Relaxed structures: P3121 GeO2(10-11) on F-43m BAs(110)

2 cells of GeO2(10-11) on 4 of BAs(110), with [1-210] along [001]; the film is strained by −3.0% and −4.5% in the plane and +2.1% along its normal. The learned potential PET-MAD placed the film on the substrate, for up to three pairs of terminations. DFT then relaxed up to 6 Å on each side of the interface, with the rest of the substrate held and the rest of the film rigid, and the same atoms of each slab alone.

The interface (56 As, 56 B, 36 Ge and 72 O atoms), relaxed in r2SCAN+rVV10:
220
Lattice="0 4.7805 0 -13.5212 0 0 0 0 57.6" pbc="T T F"
As -10.144 1.116 7.123
As -6.764 1.116 7.123
As -3.384 1.116 7.123
As -0.004 1.116 7.123
B -11.834 2.119 7.65
B -8.454 2.119 7.65
B -5.073 2.119 7.65
B -1.693 2.119 7.65
B -10.142 4.776 8.949
B -6.762 4.776 8.949
B -3.381 4.776 8.949
B -0.001 4.776 8.949
As -11.831 3.611 8.965
As -8.451 3.611 8.965
As -5.071 3.611 8.965
As -1.69 3.611 8.965
As -13.519 1.188 10.651
As -10.138 1.188 10.651
As -6.758 1.188 10.651
As -3.378 1.188 10.651
B -11.829 2.383 10.668
B -8.448 2.383 10.668
B -5.068 2.383 10.668
B -1.688 2.383 10.668
B -10.141 0 12.343
B -6.761 0 12.343
B -3.38 0 12.343
B 0 0 12.343
As -11.831 3.585 12.343
As -8.451 3.585 12.343
As -5.07 3.585 12.343
As -1.69 3.585 12.343
As -10.141 1.195 14.033
As -6.761 1.195 14.033
As -3.38 1.195 14.033
As 0 1.195 14.033
B -11.831 2.39 14.033
B -8.451 2.39 14.033
B -5.07 2.39 14.033
B -1.69 2.39 14.033
B -10.141 0 15.723
B -6.761 0 15.723
B -3.38 0 15.723
B 0 0 15.723
As -11.831 3.585 15.723
As -8.451 3.585 15.723
As -5.07 3.585 15.723
As -1.69 3.585 15.723
As -10.141 1.195 17.413
As -6.761 1.195 17.413
As -3.38 1.195 17.413
As 0 1.195 17.413
B -11.831 2.39 17.413
B -8.451 2.39 17.413
B -5.07 2.39 17.413
B -1.69 2.39 17.413
B -10.141 0 19.104
B -6.761 0 19.104
B -3.38 0 19.104
B 0 0 19.104
As -11.831 3.585 19.104
As -8.451 3.585 19.104
As -5.07 3.585 19.104
As -1.69 3.585 19.104
As -10.141 1.195 20.794
As -6.761 1.195 20.794
As -3.38 1.195 20.794
As 0 1.195 20.794
B -11.831 2.39 20.794
B -8.451 2.39 20.794
B -5.07 2.39 20.794
B -1.69 2.39 20.794
B -10.141 0 22.484
B -6.761 0 22.484
B -3.38 0 22.484
B 0 0 22.484
As -11.831 3.585 22.484
As -8.451 3.585 22.484
As -5.07 3.585 22.484
As -1.69 3.585 22.484
As -10.141 1.195 24.174
As -6.761 1.195 24.174
As -3.38 1.195 24.174
As 0 1.195 24.174
B -11.831 2.39 24.174
B -8.451 2.39 24.174
B -5.07 2.39 24.174
B -1.69 2.39 24.174
As -8.451 3.601 25.829
As -5.055 3.592 25.844
B -10.147 4.764 25.825
B -6.758 4.768 25.822
B -0.01 0.002 25.912
As -11.847 3.583 25.889
As -1.693 3.554 25.89
B -3.37 4.78 25.9
As -10.123 1.242 27.486
As -6.775 1.253 27.483
B -8.451 2.419 27.484
B -5.06 2.37 27.494
B -11.834 2.345 27.572
B -1.691 2.399 27.607
As -3.386 1.159 27.654
As -0.011 1.161 27.661
B -10.053 4.56 28.797
B -6.849 4.595 28.825
As -5.154 3.603 29.127
As -8.44 3.509 29.319
As -11.736 3.591 29.271
As -1.708 3.45 29.354
B -3.39 4.681 29.373
B -0.039 0.001 29.483
O -5.65 2.42 30.351
O -13.351 0.739 30.66
Ge -3.618 0.259 31.422
O -7.659 1.111 31.547
Ge -10.79 3.036 31.54
O -10.502 1.33 31.846
O -0.769 3.263 31.925
Ge -6.181 1.963 31.976
O -3.642 3.368 32.086
O -9.243 3.703 32.107
Ge -13.355 4.68 32.227
O -2.236 0.956 32.301
O -5.014 0.765 32.397
Ge -9.027 0.612 32.507
O -11.868 3.827 32.649
Ge -2.183 2.654 32.705
O -6.541 3.052 33.296
O -13.509 0.934 33.614
O -8.677 0.918 34.194
O -1.871 3.17 34.341
Ge -6.332 2.834 35.031
O -10.2 3.548 35.046
O -3.438 1.099 35.074
Ge -13.129 0.47 35.262
O -6.216 1.176 35.568
O -4.843 3.555 35.593
Ge -8.932 4.626 35.562
O -11.581 1.184 35.656
Ge -2.167 2.119 35.68
O -12.969 3.565 35.653
O -7.627 3.537 35.94
Ge -4.695 0.442 36.063
Ge -11.417 2.865 36.064
O -0.89 1.079 36.253
O -9.255 0.783 37.007
O -2.494 3.174 37.007
O -4.198 0.791 37.719
O -10.959 3.181 37.719
O -12.65 1.17 38.519
O -5.889 3.56 38.519
Ge -8.838 0.48 38.679
Ge -2.077 2.87 38.679
O -7.303 1.228 39.05
Ge -11.356 2.188 39.097
O -0.542 3.618 39.05
Ge -4.595 4.578 39.097
O -1.915 1.214 39.184
O -8.676 3.604 39.184
Ge -0.363 0.494 39.535
Ge -7.123 2.884 39.535
O -10.106 1.121 39.671
O -3.345 3.511 39.671
O -4.949 0.783 40.486
O -11.71 3.174 40.486
O -13.414 0.791 41.197
O -6.654 3.181 41.197
O -8.344 1.17 41.998
O -1.584 3.56 41.998
Ge -4.532 0.48 42.157
Ge -11.293 2.87 42.157
O -2.997 1.228 42.529
O -9.758 3.618 42.529
Ge -7.05 2.188 42.575
Ge -0.29 4.578 42.575
O -11.131 1.214 42.662
O -4.37 3.604 42.662
Ge -9.578 0.494 43.014
Ge -2.818 2.884 43.014
O -5.8 1.121 43.149
O -12.561 3.511 43.149
O -0.644 0.783 43.964
O -7.404 3.174 43.964
O -9.109 0.791 44.676
O -2.348 3.181 44.676
O -4.039 1.17 45.476
O -10.8 3.56 45.476
Ge -0.218 0.502 45.634
Ge -6.979 2.892 45.634
O -12.204 1.242 46.026
O -5.443 3.632 46.026
O -6.808 1.232 46.121
Ge -2.77 2.205 46.078
O -0.047 3.622 46.121
Ge -9.531 4.595 46.078
Ge -5.261 0.511 46.503
Ge -12.022 2.901 46.503
O -1.474 1.172 46.622
O -8.234 3.562 46.622
O -10.022 0.677 47.507
O -3.262 3.067 47.507
O -4.655 0.938 48.09
O -11.415 3.328 48.09
O -8.009 1.508 48.814
O -1.249 3.898 48.814
O -13.062 1.485 48.948
O -6.302 3.875 48.948
Ge -9.444 0.583 49.171
Ge -2.683 2.973 49.171
Ge -5.175 0.262 49.609
Ge -11.936 2.652 49.609
Ge -0.568 0.37 49.728
Ge -7.329 2.76 49.728
O -2.058 1.497 50.01
O -8.819 3.888 50.01
O -10.604 1.548 50.155
O -3.844 3.939 50.155
O -5.997 1.57 50.532
O -12.757 3.96 50.532

The strained slab of P3121 GeO2(10-11) alone (36 Ge and 72 O atoms), relaxed in r2SCAN+rVV10:
108
Lattice="0 4.7805 0 -13.5212 0 0 0 0 33.6" pbc="T T F"
O -5.346 1.662 7.121
O -12.263 1.308 7.173
O -0.888 3.972 7.506
O -7.973 0.768 7.626
O -9.75 3.412 7.743
O -3.638 3.949 7.799
Ge -4.108 0.814 8.087
Ge -11.163 2.386 8.143
Ge -13.083 0.101 8.203
O -2.52 1.565 8.152
Ge -6.575 1.467 8.419
Ge -2.183 3.255 8.464
Ge -9.193 0.045 8.661
O -12.161 3.563 8.92
O -10.514 1.11 9.112
O -5.352 0.574 9.359
O -6.955 2.816 9.491
O -0.078 0.973 9.622
O -8.293 0.273 10.163
O -1.899 3.404 10.201
O -3.467 1.208 11.022
O -10.253 3.55 11.06
Ge -6.438 2.81 11.197
Ge -13.223 0.519 11.271
Ge -2.203 2.291 11.54
O -4.901 3.593 11.544
O -11.682 1.215 11.712
O -13.068 3.626 11.718
Ge -8.907 4.484 11.693
O -6.277 1.205 11.854
Ge -4.699 0.483 12.028
Ge -11.514 2.901 12.066
O -0.987 1.208 12.181
O -7.687 3.396 12.264
O -9.254 0.838 12.972
O -2.494 3.228 12.972
O -4.198 0.846 13.684
O -10.959 3.236 13.684
O -12.649 1.225 14.484
O -5.889 3.615 14.484
Ge -8.838 0.534 14.644
Ge -2.077 2.925 14.644
O -7.302 1.283 15.015
O -0.542 3.673 15.015
O -1.915 1.269 15.149
Ge -11.355 2.243 15.062
O -8.675 3.659 15.149
Ge -4.595 4.633 15.062
Ge -0.362 0.549 15.5
Ge -7.123 2.939 15.5
O -10.105 1.176 15.636
O -3.345 3.566 15.636
O -4.949 0.838 16.451
O -11.71 3.228 16.451
O -13.414 0.846 17.162
O -6.653 3.236 17.162
O -8.344 1.225 17.963
O -1.584 3.615 17.963
Ge -4.532 0.534 18.122
Ge -11.293 2.925 18.122
O -2.997 1.283 18.494
Ge -7.05 2.243 18.54
O -9.758 3.673 18.494
Ge -0.289 4.633 18.54
O -11.131 1.269 18.627
O -4.37 3.659 18.627
Ge -9.578 0.549 18.979
Ge -2.818 2.939 18.979
O -5.8 1.176 19.114
O -12.561 3.566 19.114
O -0.644 0.838 19.929
O -7.404 3.228 19.929
O -9.109 0.846 20.64
O -2.348 3.236 20.64
O -4.039 1.225 21.441
O -10.799 3.615 21.441
Ge -0.218 0.557 21.599
Ge -6.979 2.947 21.599
O -12.204 1.296 21.991
Ge -2.77 2.26 22.043
O -5.443 3.687 21.991
Ge -9.531 4.65 22.043
O -6.808 1.287 22.086
O -0.047 3.677 22.086
Ge -5.261 0.565 22.468
Ge -12.021 2.956 22.468
O -1.474 1.226 22.587
O -8.234 3.617 22.587
O -10.022 0.732 23.472
O -3.261 3.122 23.472
O -4.654 0.992 24.055
O -11.415 3.383 24.055
O -8.009 1.563 24.779
O -1.248 3.953 24.779
O -13.062 1.54 24.913
O -6.301 3.93 24.913
Ge -9.444 0.638 25.136
Ge -2.683 3.028 25.136
Ge -5.175 0.317 25.574
Ge -11.936 2.707 25.574
Ge -0.568 0.425 25.693
Ge -7.329 2.815 25.693
O -2.058 1.552 25.974
O -8.818 3.942 25.974
O -10.604 1.603 26.12
O -3.844 3.993 26.12
O -5.997 1.625 26.497
O -12.757 4.015 26.497
